Relaxed crystal structures

Cs2FeAlO4 (Pmn21), relaxed in PBE:
{"group": "Pmn2_1", "cell": {"a": 5.998, "b": 5.98, "c": 8.23}, "sites": [["Cs", "2a", 0, 0.1902, 0], ["Cs", "2a", 0, 0.6904, 0.2556], ["Fe", "2a", 0, 0.2189, 0.5034], ["Al", "2a", 0, 0.7191, 0.7506], ["O", "2a", 0, 0.446, 0.6638], ["O", "2a", 0, 0.93, 0.597], ["O", "4b", 0.2432, 0.7502, 0.8728]]}

KFeSi2O6 (Fdd2), relaxed in PBE:
{"group": "Fdd2", "cell": {"a": 22.839, "b": 7.531, "c": 7.694}, "sites": [["K", "8a", 0, 0, 0.565], ["Fe", "8a", 0, 0, 0.0374], ["Si", "16b", 0.0859, 0.2656, 0.7966], ["O", "16b", 0.029, 0.1842, 0.8958], ["O", "16b", 0.0631, 0.9193, 0.1671], ["O", "16b", 0.1325, 0.3512, 0.9383]]}

RbFeSi2O6 (Fdd2), relaxed in PBE:
{"group": "Fdd2", "cell": {"a": 23.302, "b": 7.685, "c": 7.749}, "sites": [["Rb", "8a", 0, 0, 0.565], ["Fe", "8a", 0, 0, 0.0447], ["Si", "16b", 0.0862, 0.2645, 0.8049], ["O", "16b", 0.0329, 0.1708, 0.9026], ["O", "16b", 0.0597, 0.9066, 0.1736], ["O", "16b", 0.1271, 0.3641, 0.9491]]}

CsFeSi2O6 (Fdd2), relaxed in PBE:
{"group": "Fdd2", "cell": {"a": 24.087, "b": 7.815, "c": 7.818}, "sites": [["Cs", "8a", 0, 0, 0.565], ["Fe", "8a", 0, 0, 0.0606], ["Si", "16b", 0.087, 0.254, 0.8132], ["O", "16b", 0.0431, 0.1439, 0.9248], ["O", "16b", 0.0514, 0.8791, 0.1904], ["O", "16b", 0.1254, 0.3714, 0.9446]]}

RbFeSiO4 (P63), relaxed in PBE:
{"group": "P6_3", "cell": {"a": 5.434, "c": 9.153}, "sites": [["Rb", "2a", 0, 0, 0.25], ["Fe", "2b", "1/3", "2/3", 0.0591], ["Si", "2b", "1/3", "2/3", 0.4429], ["O", "6c", 0.623, 0.027, 1], ["O", "2b", "1/3", "2/3", 0.2637]]}
